Relaxed structures from a DFT study of the reaction SiH2* → SiH* + H* (decomposition of an adsorbed fragment; the group's H moves to a surface Si atom that is two bonds from its site) bridging the two atoms of one dimer (Ge and Ge) on otherwise clean Si(001)-2×1

They can include metastable forms and reference structures, such as a clean host or a free molecule. Learned potentials proposed many of the starting structures, and made any amorphous part.

A slab (Ge2H34Si111), relaxed in r2SCAN+rVV10 with the first 64 atoms held:
147
Lattice="15.3748 0 0 0 15.3748 0 0 0 25" pbc="T T F"
H 1.922 0.789 6
H 5.766 0.789 6
H 9.609 0.789 6
H 13.453 0.789 6
H 1.922 3.055 6
H 5.766 3.055 6
H 9.609 3.055 6
H 13.453 3.055 6
H 1.922 4.633 6
H 5.766 4.633 6
H 9.609 4.633 6
H 13.453 4.633 6
H 1.922 6.899 6
H 5.766 6.899 6
H 9.609 6.899 6
H 13.453 6.899 6
H 1.922 8.476 6
H 5.766 8.476 6
H 9.609 8.476 6
H 13.453 8.476 6
H 1.922 10.742 6
H 5.766 10.742 6
H 9.609 10.742 6
H 13.453 10.742 6
H 1.922 12.32 6
H 5.766 12.32 6
H 9.609 12.32 6
H 13.453 12.32 6
H 1.922 14.586 6
H 5.766 14.586 6
H 9.609 14.586 6
H 13.453 14.586 6
Si 1.922 1.922 6.968
Si 5.766 1.922 6.968
Si 9.609 1.922 6.968
Si 13.453 1.922 6.968
Si 1.922 5.766 6.968
Si 5.766 5.766 6.968
Si 9.609 5.766 6.968
Si 13.453 5.766 6.968
Si 1.922 9.609 6.968
Si 5.766 9.609 6.968
Si 9.609 9.609 6.968
Si 13.453 9.609 6.968
Si 1.922 13.453 6.968
Si 5.766 13.453 6.968
Si 9.609 13.453 6.968
Si 13.453 13.453 6.968
Si 0 1.922 8.327
Si 3.844 1.922 8.327
Si 7.687 1.922 8.327
Si 11.531 1.922 8.327
Si 0 5.766 8.327
Si 3.844 5.766 8.327
Si 7.687 5.766 8.327
Si 11.531 5.766 8.327
Si 0 9.609 8.327
Si 3.844 9.609 8.327
Si 7.687 9.609 8.327
Si 11.531 9.609 8.327
Si 0 13.453 8.327
Si 3.844 13.453 8.327
Si 7.687 13.453 8.327
Si 11.531 13.453 8.327
Si 3.906 0 9.68
Si 7.671 0 9.686
Si 11.594 0 9.683
Si 15.356 0 9.687
Si 3.862 3.843 9.684
Si 7.627 3.843 9.682
Si 11.55 3.84 9.68
Si 15.315 3.842 9.679
Si 3.911 7.687 9.687
Si 7.666 7.687 9.687
Si 11.583 7.687 9.687
Si 15.356 7.687 9.689
Si 3.862 11.532 9.684
Si 7.627 11.532 9.682
Si 11.55 11.534 9.679
Si 15.315 11.533 9.679
Si 1.952 0 10.941
Si 9.641 -0.001 10.944
Si 1.892 3.844 10.939
Si 9.586 3.843 10.937
Si 1.954 7.687 10.943
Si 1.892 11.53 10.94
Si 9.586 11.529 10.937
Si 9.628 7.686 10.952
Si 5.791 0 11.138
Si 13.478 0 11.146
Si 5.738 3.844 11.139
Si 13.428 3.835 11.131
Si 13.471 7.688 11.143
Si 5.738 11.531 11.139
Si 13.428 11.541 11.131
Si 5.796 7.688 11.155
Si 1.918 1.922 12.266
Si 9.602 1.923 12.269
Si 1.923 5.764 12.269
Si 9.579 5.76 12.265
Si 1.923 9.61 12.269
Si 9.579 9.613 12.265
Si 9.602 13.449 12.267
Si 1.918 13.452 12.266
Si 5.759 1.921 12.545
Si 13.463 5.752 12.538
Si 13.463 9.624 12.537
Si 5.759 13.455 12.545
Si 13.448 1.923 12.555
Si 5.775 5.754 12.559
Si 5.776 9.621 12.558
Si 13.448 13.452 12.556
Si 3.733 1.818 13.801
Si 11.417 1.803 13.811
Si 0.104 2.03 13.804
Si 7.782 2.02 13.802
Si 7.816 5.644 13.797
Si 0.108 5.653 13.804
Si 11.419 5.763 13.761
Si 3.742 5.872 13.804
Si 3.742 9.506 13.803
Si 11.418 9.614 13.76
Si 0.107 9.721 13.804
Si 7.816 9.73 13.798
Si 0.104 13.344 13.804
Si 7.783 13.354 13.801
Si 3.734 13.561 13.802
Si 11.416 13.574 13.811
Si 0.99 0 14.535
Si 8.674 0.001 14.534
Si 2.85 3.847 14.538
Si 0.986 7.687 14.535
Si 2.851 11.532 14.538
Si 10.475 3.791 14.556
Si 10.474 11.587 14.556
Ge 8.211 7.687 14.962
Ge 10.955 7.689 15.065
Si 3.213 0.002 15.259
Si 10.896 0.001 15.273
Si 0.626 3.841 15.267
Si 8.259 3.829 15.27
Si 3.211 7.69 15.256
Si 0.626 11.533 15.267
Si 8.258 11.546 15.27
Si 9.491 7.686 16.912
H 9.551 6.45 17.725
H 9.548 8.921 17.729

A slab (Ge2H34Si111), relaxed in r2SCAN+rVV10 with the first 64 atoms held:
147
Lattice="15.3748 0 0 0 15.3748 0 0 0 25" pbc="T T F"
H 1.922 0.789 6
H 5.766 0.789 6
H 9.609 0.789 6
H 13.453 0.789 6
H 1.922 3.055 6
H 5.766 3.055 6
H 9.609 3.055 6
H 13.453 3.055 6
H 1.922 4.633 6
H 5.766 4.633 6
H 9.609 4.633 6
H 13.453 4.633 6
H 1.922 6.899 6
H 5.766 6.899 6
H 9.609 6.899 6
H 13.453 6.899 6
H 1.922 8.476 6
H 5.766 8.476 6
H 9.609 8.476 6
H 13.453 8.476 6
H 1.922 10.742 6
H 5.766 10.742 6
H 9.609 10.742 6
H 13.453 10.742 6
H 1.922 12.32 6
H 5.766 12.32 6
H 9.609 12.32 6
H 13.453 12.32 6
H 1.922 14.586 6
H 5.766 14.586 6
H 9.609 14.586 6
H 13.453 14.586 6
Si 1.922 1.922 6.968
Si 5.766 1.922 6.968
Si 9.609 1.922 6.968
Si 13.453 1.922 6.968
Si 1.922 5.766 6.968
Si 5.766 5.766 6.968
Si 9.609 5.766 6.968
Si 13.453 5.766 6.968
Si 1.922 9.609 6.968
Si 5.766 9.609 6.968
Si 9.609 9.609 6.968
Si 13.453 9.609 6.968
Si 1.922 13.453 6.968
Si 5.766 13.453 6.968
Si 9.609 13.453 6.968
Si 13.453 13.453 6.968
Si 0 1.922 8.327
Si 3.844 1.922 8.327
Si 7.687 1.922 8.327
Si 11.531 1.922 8.327
Si 0 5.766 8.327
Si 3.844 5.766 8.327
Si 7.687 5.766 8.327
Si 11.531 5.766 8.327
Si 0 9.609 8.327
Si 3.844 9.609 8.327
Si 7.687 9.609 8.327
Si 11.531 9.609 8.327
Si 0 13.453 8.327
Si 3.844 13.453 8.327
Si 7.687 13.453 8.327
Si 11.531 13.453 8.327
Si 3.862 0 9.687
Si 7.626 0 9.683
Si 11.547 0 9.686
Si 15.312 0 9.68
Si 3.903 3.842 9.679
Si 7.669 3.84 9.679
Si 11.591 3.843 9.682
Si 15.356 3.843 9.684
Si 3.863 7.687 9.689
Si 7.636 7.687 9.687
Si 11.552 7.687 9.687
Si 15.307 7.687 9.687
Si 3.903 11.533 9.679
Si 7.669 11.534 9.679
Si 11.591 11.532 9.683
Si 15.356 11.532 9.684
Si 1.892 0 10.939
Si 9.578 0 10.945
Si 1.951 3.844 10.94
Si 9.632 3.845 10.937
Si 1.89 7.688 10.942
Si 1.951 11.531 10.94
Si 9.632 11.53 10.937
Si 9.591 7.687 10.953
Si 5.741 -0.001 11.145
Si 13.428 0 11.139
Si 5.791 3.835 11.13
Si 13.48 3.843 11.14
Si 5.748 7.687 11.143
Si 5.79 11.539 11.13
Si 13.48 11.532 11.14
Si 13.422 7.687 11.155
Si 1.927 1.922 12.265
Si 9.615 1.924 12.268
Si 1.921 5.765 12.269
Si 9.638 5.76 12.266
Si 1.92 9.61 12.269
Si 9.638 9.614 12.265
Si 9.615 13.45 12.269
Si 1.927 13.453 12.267
Si 13.459 1.92 12.547
Si 5.757 5.751 12.537
Si 5.756 9.623 12.538
Si 13.459 13.455 12.546
Si 5.77 1.922 12.553
Si 13.442 5.754 12.559
Si 13.442 9.62 12.559
Si 5.771 13.452 12.553
Si 0.112 1.814 13.801
Si 7.801 1.803 13.811
Si 3.74 2.03 13.804
Si 11.434 2.021 13.803
Si 11.401 5.642 13.798
Si 3.737 5.656 13.804
Si 7.8 5.763 13.763
Si 0.102 5.871 13.802
Si 0.101 9.505 13.803
Si 7.801 9.61 13.762
Si 3.736 9.721 13.803
Si 11.401 9.731 13.798
Si 3.741 13.345 13.805
Si 11.435 13.355 13.803
Si 0.112 13.56 13.802
Si 7.801 13.569 13.811
Si 2.859 0 14.54
Si 10.54 0 14.531
Si 0.994 3.845 14.534
Si 2.858 7.688 14.536
Si 0.994 11.53 14.537
Si 8.741 3.79 14.56
Si 8.741 11.583 14.558
Ge 11.009 7.687 14.961
Ge 8.244 7.686 15.078
Si 0.635 0 15.261
Si 8.318 -0.001 15.271
Si 3.217 3.843 15.265
Si 10.957 3.829 15.274
Si 0.632 7.687 15.257
Si 3.218 11.533 15.266
Si 10.958 11.545 15.272
Si 9.731 7.686 16.908
H 9.671 6.45 17.723
H 9.67 8.922 17.724

A slab (Ge2H36Si111), relaxed in r2SCAN+rVV10 with the first 64 atoms held:
149
Lattice="15.3748 0 0 0 15.3748 0 0 0 25" pbc="T T F"
H 1.922 0.789 6
H 5.766 0.789 6
H 9.609 0.789 6
H 13.453 0.789 6
H 1.922 3.055 6
H 5.766 3.055 6
H 9.609 3.055 6
H 13.453 3.055 6
H 1.922 4.633 6
H 5.766 4.633 6
H 9.609 4.633 6
H 13.453 4.633 6
H 1.922 6.899 6
H 5.766 6.899 6
H 9.609 6.899 6
H 13.453 6.899 6
H 1.922 8.476 6
H 5.766 8.476 6
H 9.609 8.476 6
H 13.453 8.476 6
H 1.922 10.742 6
H 5.766 10.742 6
H 9.609 10.742 6
H 13.453 10.742 6
H 1.922 12.32 6
H 5.766 12.32 6
H 9.609 12.32 6
H 13.453 12.32 6
H 1.922 14.586 6
H 5.766 14.586 6
H 9.609 14.586 6
H 13.453 14.586 6
Si 1.922 1.922 6.968
Si 5.766 1.922 6.968
Si 9.609 1.922 6.968
Si 13.453 1.922 6.968
Si 1.922 5.766 6.968
Si 5.766 5.766 6.968
Si 9.609 5.766 6.968
Si 13.453 5.766 6.968
Si 1.922 9.609 6.968
Si 5.766 9.609 6.968
Si 9.609 9.609 6.968
Si 13.453 9.609 6.968
Si 1.922 13.453 6.968
Si 5.766 13.453 6.968
Si 9.609 13.453 6.968
Si 13.453 13.453 6.968
Si 0 1.922 8.327
Si 3.844 1.922 8.327
Si 7.687 1.922 8.327
Si 11.531 1.922 8.327
Si 0 5.766 8.327
Si 3.844 5.766 8.327
Si 7.687 5.766 8.327
Si 11.531 5.766 8.327
Si 0 9.609 8.327
Si 3.844 9.609 8.327
Si 7.687 9.609 8.327
Si 11.531 9.609 8.327
Si 0 13.453 8.327
Si 3.844 13.453 8.327
Si 7.687 13.453 8.327
Si 11.531 13.453 8.327
Si 3.866 -0.001 9.687
Si 7.632 0.001 9.688
Si 11.547 -0.001 9.686
Si 3.902 3.842 9.677
Si 7.66 3.842 9.675
Si 11.587 3.844 9.679
Si 15.357 3.843 9.684
Si 3.866 7.687 9.69
Si 7.642 7.686 9.692
Si 11.55 7.687 9.688
Si 15.311 7.689 9.684
Si 3.902 11.533 9.678
Si 7.668 11.535 9.68
Si 11.589 11.532 9.683
Si 15.355 11.532 9.686
Si 15.317 15.373 9.678
Si 1.894 -0.001 10.94
Si 1.951 3.843 10.94
Si 9.625 3.85 10.926
Si 1.893 7.688 10.941
Si 1.951 11.531 10.941
Si 9.631 11.53 10.939
Si 9.586 0.005 10.957
Si 9.596 7.679 10.967
Si 5.743 0.002 11.147
Si 5.784 3.835 11.131
Si 13.475 3.844 11.134
Si 5.751 7.685 11.146
Si 13.426 7.693 11.147
Si 5.788 11.54 11.129
Si 13.476 11.531 11.143
Si 13.431 15.367 11.131
Si 1.925 1.921 12.266
Si 9.578 1.939 12.255
Si 9.611 5.75 12.273
Si 1.922 5.765 12.268
Si 1.919 9.61 12.269
Si 9.635 9.614 12.269
Si 9.614 13.448 12.278
Si 1.924 13.453 12.268
Si 13.468 1.914 12.529
Si 5.764 5.752 12.541
Si 13.454 5.761 12.545
Si 5.755 9.625 12.535
Si 5.775 1.922 12.556
Si 13.439 9.619 12.562
Si 5.768 13.45 12.552
Si 13.453 13.455 12.551
Si 11.426 1.947 13.748
Si 0.11 1.811 13.801
Si 7.813 1.861 13.797
Si 3.743 2.03 13.8
Si 3.74 5.655 13.8
Si 7.807 5.715 13.766
Si 11.411 5.716 13.773
Si 0.104 5.872 13.801
Si 0.1 9.504 13.803
Si 7.795 9.614 13.765
Si 3.736 9.722 13.804
Si 11.396 9.731 13.802
Si 3.74 13.347 13.805
Si 11.433 13.34 13.82
Si 0.108 13.558 13.803
Si 7.794 13.563 13.816
Si 2.857 0.003 14.537
Si 0.99 3.843 14.533
Si 2.861 7.687 14.534
Si 0.99 11.529 14.538
Si 10.488 15.34 14.533
Si 8.739 11.579 14.57
Si 8.378 3.802 15.006
Si 10.78 3.82 15.018
Ge 8.214 7.671 15.049
Ge 10.998 7.708 14.993
Si 8.276 0.022 15.241
Si 3.214 3.842 15.26
Si 0.633 7.688 15.255
Si 3.214 11.534 15.265
Si 10.957 11.534 15.286
Si 0.632 15.372 15.259
H 7.847 3.826 16.401
H 11.348 3.798 16.398
Si 9.658 7.667 16.9
H 9.635 6.405 17.677
H 9.619 8.877 17.754

A slab (Ge2H34Si111), relaxed in r2SCAN+rVV10 with the first 64 atoms held:
147
Lattice="15.3748 0 0 0 15.3748 0 0 0 25" pbc="T T F"
H 1.922 0.789 6
H 5.766 0.789 6
H 9.609 0.789 6
H 13.453 0.789 6
H 1.922 3.055 6
H 5.766 3.055 6
H 9.609 3.055 6
H 13.453 3.055 6
H 1.922 4.633 6
H 5.766 4.633 6
H 9.609 4.633 6
H 13.453 4.633 6
H 1.922 6.899 6
H 5.766 6.899 6
H 9.609 6.899 6
H 13.453 6.899 6
H 1.922 8.476 6
H 5.766 8.476 6
H 9.609 8.476 6
H 13.453 8.476 6
H 1.922 10.742 6
H 5.766 10.742 6
H 9.609 10.742 6
H 13.453 10.742 6
H 1.922 12.32 6
H 5.766 12.32 6
H 9.609 12.32 6
H 13.453 12.32 6
H 1.922 14.586 6
H 5.766 14.586 6
H 9.609 14.586 6
H 13.453 14.586 6
Si 1.922 1.922 6.968
Si 5.766 1.922 6.968
Si 9.609 1.922 6.968
Si 13.453 1.922 6.968
Si 1.922 5.766 6.968
Si 5.766 5.766 6.968
Si 9.609 5.766 6.968
Si 13.453 5.766 6.968
Si 1.922 9.609 6.968
Si 5.766 9.609 6.968
Si 9.609 9.609 6.968
Si 13.453 9.609 6.968
Si 1.922 13.453 6.968
Si 5.766 13.453 6.968
Si 9.609 13.453 6.968
Si 13.453 13.453 6.968
Si 0 1.922 8.327
Si 3.844 1.922 8.327
Si 7.687 1.922 8.327
Si 11.531 1.922 8.327
Si 0 5.766 8.327
Si 3.844 5.766 8.327
Si 7.687 5.766 8.327
Si 11.531 5.766 8.327
Si 0 9.609 8.327
Si 3.844 9.609 8.327
Si 7.687 9.609 8.327
Si 11.531 9.609 8.327
Si 0 13.453 8.327
Si 3.844 13.453 8.327
Si 7.687 13.453 8.327
Si 11.531 13.453 8.327
Si 3.877 0.001 9.693
Si 7.652 0 9.695
Si 11.57 0.002 9.678
Si 15.327 0 9.675
Si 3.885 3.841 9.668
Si 7.653 3.846 9.68
Si 11.562 3.844 9.7
Si 15.344 3.84 9.686
Si 3.877 7.689 9.689
Si 7.65 7.688 9.695
Si 11.559 7.687 9.682
Si 15.329 7.688 9.671
Si 3.887 11.535 9.666
Si 7.659 11.525 9.686
Si 11.568 11.525 9.697
Si 15.349 11.535 9.683
Si 1.901 0.003 10.94
Si 1.94 3.841 10.937
Si 1.904 7.687 10.936
Si 1.943 11.536 10.937
Si 9.621 0.003 10.95
Si 9.593 3.83 10.97
Si 9.611 7.667 10.967
Si 9.607 11.505 10.978
Si 13.45 0.007 11.127
Si 5.761 3.837 11.111
Si 13.465 3.826 11.142
Si 13.447 7.684 11.117
Si 5.761 11.551 11.11
Si 13.468 11.551 11.136
Si 5.762 0.01 11.153
Si 5.759 7.695 11.15
Si 1.921 1.923 12.27
Si 9.63 1.91 12.298
Si 1.921 5.766 12.261
Si 9.606 5.76 12.303
Si 1.924 9.611 12.257
Si 9.596 9.559 12.326
Si 9.617 13.447 12.272
Si 1.923 13.456 12.267
Si 5.747 5.745 12.517
Si 13.473 5.762 12.519
Si 5.741 9.65 12.522
Si 13.494 9.616 12.506
Si 5.762 13.454 12.542
Si 13.455 13.472 12.547
Si 5.768 1.94 12.55
Si 13.44 1.907 12.561
Si 0.101 1.811 13.8
Si 11.413 1.865 13.811
Si 3.74 2.043 13.802
Si 7.786 2.044 13.818
Si 3.736 5.653 13.793
Si 7.756 5.66 13.77
Si 11.455 5.685 13.755
Si 0.108 5.872 13.791
Si 0.118 9.504 13.793
Si 11.498 9.612 13.778
Si 3.732 9.733 13.796
Si 7.743 9.76 13.79
Si 3.739 13.35 13.799
Si 7.794 13.392 13.784
Si 0.106 13.572 13.802
Si 11.434 13.598 13.809
Si 2.865 0.009 14.534
Si 8.693 0.036 14.532
Si 0.985 3.84 14.531
Si 2.864 7.692 14.521
Si 0.985 11.541 14.53
Si 10.535 11.589 14.533
Ge 8.141 7.691 14.902
Si 10.813 3.805 14.999
Ge 10.965 7.641 15.013
Si 10.912 0.031 15.249
Si 8.397 3.874 15.17
Si 0.637 7.687 15.248
Si 8.315 11.569 15.204
Si 0.642 0.006 15.26
Si 3.209 3.851 15.263
Si 3.207 11.54 15.261
H 11.418 3.845 16.362
Si 9.499 7.71 16.846
H 9.551 9.219 16.986

A slab (Ge2H34Si111), relaxed in r2SCAN+rVV10 with the first 64 atoms held:
147
Lattice="15.3748 0 0 0 15.3748 0 0 0 25" pbc="T T F"
H 1.922 0.789 6
H 5.766 0.789 6
H 9.609 0.789 6
H 13.453 0.789 6
H 1.922 3.055 6
H 5.766 3.055 6
H 9.609 3.055 6
H 13.453 3.055 6
H 1.922 4.633 6
H 5.766 4.633 6
H 9.609 4.633 6
H 13.453 4.633 6
H 1.922 6.899 6
H 5.766 6.899 6
H 9.609 6.899 6
H 13.453 6.899 6
H 1.922 8.476 6
H 5.766 8.476 6
H 9.609 8.476 6
H 13.453 8.476 6
H 1.922 10.742 6
H 5.766 10.742 6
H 9.609 10.742 6
H 13.453 10.742 6
H 1.922 12.32 6
H 5.766 12.32 6
H 9.609 12.32 6
H 13.453 12.32 6
H 1.922 14.586 6
H 5.766 14.586 6
H 9.609 14.586 6
H 13.453 14.586 6
Si 1.922 1.922 6.968
Si 5.766 1.922 6.968
Si 9.609 1.922 6.968
Si 13.453 1.922 6.968
Si 1.922 5.766 6.968
Si 5.766 5.766 6.968
Si 9.609 5.766 6.968
Si 13.453 5.766 6.968
Si 1.922 9.609 6.968
Si 5.766 9.609 6.968
Si 9.609 9.609 6.968
Si 13.453 9.609 6.968
Si 1.922 13.453 6.968
Si 5.766 13.453 6.968
Si 9.609 13.453 6.968
Si 13.453 13.453 6.968
Si 0 1.922 8.327
Si 3.844 1.922 8.327
Si 7.687 1.922 8.327
Si 11.531 1.922 8.327
Si 0 5.766 8.327
Si 3.844 5.766 8.327
Si 7.687 5.766 8.327
Si 11.531 5.766 8.327
Si 0 9.609 8.327
Si 3.844 9.609 8.327
Si 7.687 9.609 8.327
Si 11.531 9.609 8.327
Si 0 13.453 8.327
Si 3.844 13.453 8.327
Si 7.687 13.453 8.327
Si 11.531 13.453 8.327
Si 3.874 -0.001 9.69
Si 7.651 0 9.693
Si 11.569 0.001 9.678
Si 15.326 0 9.674
Si 3.888 3.842 9.67
Si 7.655 3.845 9.676
Si 11.571 3.843 9.692
Si 15.344 3.841 9.687
Si 3.877 7.689 9.691
Si 7.65 7.688 9.697
Si 11.557 7.686 9.683
Si 15.327 7.688 9.673
Si 3.89 11.534 9.671
Si 7.656 11.527 9.683
Si 11.566 11.529 9.696
Si 15.347 11.535 9.686
Si 1.9 0.001 10.94
Si 1.941 3.843 10.937
Si 1.902 7.689 10.937
Si 1.944 11.534 10.939
Si 9.619 0 10.952
Si 9.603 3.844 10.951
Si 9.61 7.676 10.97
Si 9.603 11.51 10.97
Si 13.45 0.003 11.127
Si 5.768 3.842 11.113
Si 13.464 3.832 11.145
Si 13.445 7.687 11.12
Si 5.766 11.54 11.119
Si 13.464 11.546 11.14
Si 5.759 15.371 11.146
Si 5.759 7.697 11.153
Si 1.92 1.923 12.266
Si 9.643 1.925 12.273
Si 1.92 5.766 12.262
Si 9.611 5.757 12.292
Si 1.924 9.611 12.264
Si 9.589 9.579 12.317
Si 9.613 13.448 12.276
Si 1.923 13.454 12.268
Si 5.747 1.932 12.531
Si 5.747 5.749 12.526
Si 13.467 5.769 12.526
Si 5.761 9.64 12.543
Si 13.48 9.614 12.518
Si 5.765 13.446 12.548
Si 13.447 1.906 12.555
Si 13.453 13.468 12.55
Si 0.104 1.809 13.8
Si 11.417 1.851 13.803
Si 3.733 2.038 13.802
Si 7.779 1.966 13.765
Si 3.733 5.657 13.795
Si 7.769 5.731 13.766
Si 11.442 5.728 13.764
Si 0.107 5.874 13.794
Si 0.112 9.501 13.797
Si 11.473 9.6 13.78
Si 3.737 9.729 13.799
Si 7.773 9.728 13.809
Si 3.738 13.344 13.801
Si 7.791 13.353 13.804
Si 0.106 13.568 13.802
Si 11.43 13.581 13.813
Si 2.864 0.002 14.535
Si 0.985 3.841 14.529
Si 2.859 7.694 14.526
Si 0.984 11.535 14.533
Si 10.521 11.576 14.547
Si 8.713 15.359 14.537
Si 8.477 3.848 14.961
Si 10.873 3.809 14.99
Ge 8.198 7.705 15.013
Ge 10.953 7.658 15.073
Si 8.304 11.542 15.242
Si 0.641 0.002 15.261
Si 10.927 0.023 15.252
Si 3.207 3.85 15.262
Si 0.634 7.686 15.255
Si 3.206 11.535 15.263
H 11.393 3.835 16.387
Si 9.541 7.659 16.984
H 9.567 9.173 17.106

A slab (Ge2H34Si111), relaxed in r2SCAN+rVV10 with the first 64 atoms held:
147
Lattice="15.3748 0 0 0 15.3748 0 0 0 25" pbc="T T F"
H 1.922 0.789 6
H 5.766 0.789 6
H 9.609 0.789 6
H 13.453 0.789 6
H 1.922 3.055 6
H 5.766 3.055 6
H 9.609 3.055 6
H 13.453 3.055 6
H 1.922 4.633 6
H 5.766 4.633 6
H 9.609 4.633 6
H 13.453 4.633 6
H 1.922 6.899 6
H 5.766 6.899 6
H 9.609 6.899 6
H 13.453 6.899 6
H 1.922 8.476 6
H 5.766 8.476 6
H 9.609 8.476 6
H 13.453 8.476 6
H 1.922 10.742 6
H 5.766 10.742 6
H 9.609 10.742 6
H 13.453 10.742 6
H 1.922 12.32 6
H 5.766 12.32 6
H 9.609 12.32 6
H 13.453 12.32 6
H 1.922 14.586 6
H 5.766 14.586 6
H 9.609 14.586 6
H 13.453 14.586 6
Si 1.922 1.922 6.968
Si 5.766 1.922 6.968
Si 9.609 1.922 6.968
Si 13.453 1.922 6.968
Si 1.922 5.766 6.968
Si 5.766 5.766 6.968
Si 9.609 5.766 6.968
Si 13.453 5.766 6.968
Si 1.922 9.609 6.968
Si 5.766 9.609 6.968
Si 9.609 9.609 6.968
Si 13.453 9.609 6.968
Si 1.922 13.453 6.968
Si 5.766 13.453 6.968
Si 9.609 13.453 6.968
Si 13.453 13.453 6.968
Si 0 1.922 8.327
Si 3.844 1.922 8.327
Si 7.687 1.922 8.327
Si 11.531 1.922 8.327
Si 0 5.766 8.327
Si 3.844 5.766 8.327
Si 7.687 5.766 8.327
Si 11.531 5.766 8.327
Si 0 9.609 8.327
Si 3.844 9.609 8.327
Si 7.687 9.609 8.327
Si 11.531 9.609 8.327
Si 0 13.453 8.327
Si 3.844 13.453 8.327
Si 7.687 13.453 8.327
Si 11.531 13.453 8.327
Si 3.876 -0.001 9.692
Si 7.652 0 9.694
Si 15.327 0 9.674
Si 3.888 3.839 9.667
Si 7.659 3.849 9.684
Si 11.57 3.849 9.696
Si 15.349 3.84 9.684
Si 3.876 7.685 9.688
Si 7.651 7.687 9.697
Si 11.558 7.689 9.684
Si 15.329 7.687 9.671
Si 3.885 11.534 9.668
Si 7.653 11.529 9.679
Si 11.563 11.531 9.699
Si 15.344 11.535 9.685
Si 11.569 15.372 9.678
Si 1.944 3.839 10.938
Si 1.903 7.686 10.936
Si 1.94 11.533 10.937
Si 1.901 15.372 10.94
Si 9.62 -0.001 10.95
Si 9.608 3.868 10.971
Si 9.61 7.706 10.972
Si 9.593 11.543 10.968
Si 5.763 3.825 11.112
Si 13.468 3.827 11.138
Si 5.758 7.677 11.149
Si 13.448 7.689 11.117
Si 5.762 11.538 11.11
Si 13.465 11.548 11.142
Si 13.451 15.37 11.126
Si 5.762 15.368 11.152
Si 1.923 1.919 12.267
Si 9.616 1.929 12.272
Si 1.924 5.764 12.261
Si 9.594 5.807 12.321
Si 1.921 9.609 12.26
Si 9.611 9.618 12.308
Si 1.921 13.451 12.269
Si 9.637 13.462 12.294
Si 5.763 1.923 12.544
Si 13.455 1.905 12.548
Si 5.746 5.726 12.526
Si 13.489 5.761 12.511
Si 5.741 9.628 12.514
Si 13.477 9.611 12.518
Si 5.762 13.436 12.546
Si 13.445 13.47 12.557
Si 0.107 1.804 13.802
Si 11.433 1.785 13.807
Si 3.739 2.028 13.8
Si 7.794 1.989 13.788
Si 3.734 5.643 13.797
Si 7.752 5.614 13.791
Si 11.488 5.769 13.782
Si 0.115 5.872 13.795
Si 0.11 9.502 13.793
Si 3.733 9.721 13.793
Si 7.748 9.683 13.767
Si 11.462 9.68 13.759
Si 3.738 13.335 13.802
Si 7.784 13.35 13.808
Si 11.42 13.52 13.808
Si 0.102 13.564 13.8
Si 0.985 3.835 14.531
Si 10.529 3.792 14.537
Si 2.863 7.683 14.523
Si 0.986 11.535 14.531
Si 8.703 15.35 14.533
Si 2.864 15.369 14.534
Ge 8.149 7.672 14.923
Ge 10.96 7.734 15.031
Si 10.845 11.573 14.991
Si 8.435 11.497 15.09
Si 8.31 3.808 15.216
Si 10.92 15.35 15.25
Si 3.207 3.838 15.262
Si 0.637 7.688 15.252
Si 3.209 11.526 15.263
Si 0.641 15.37 15.261
H 11.415 11.539 16.369
Si 9.499 7.721 16.878
H 9.553 6.214 17.048
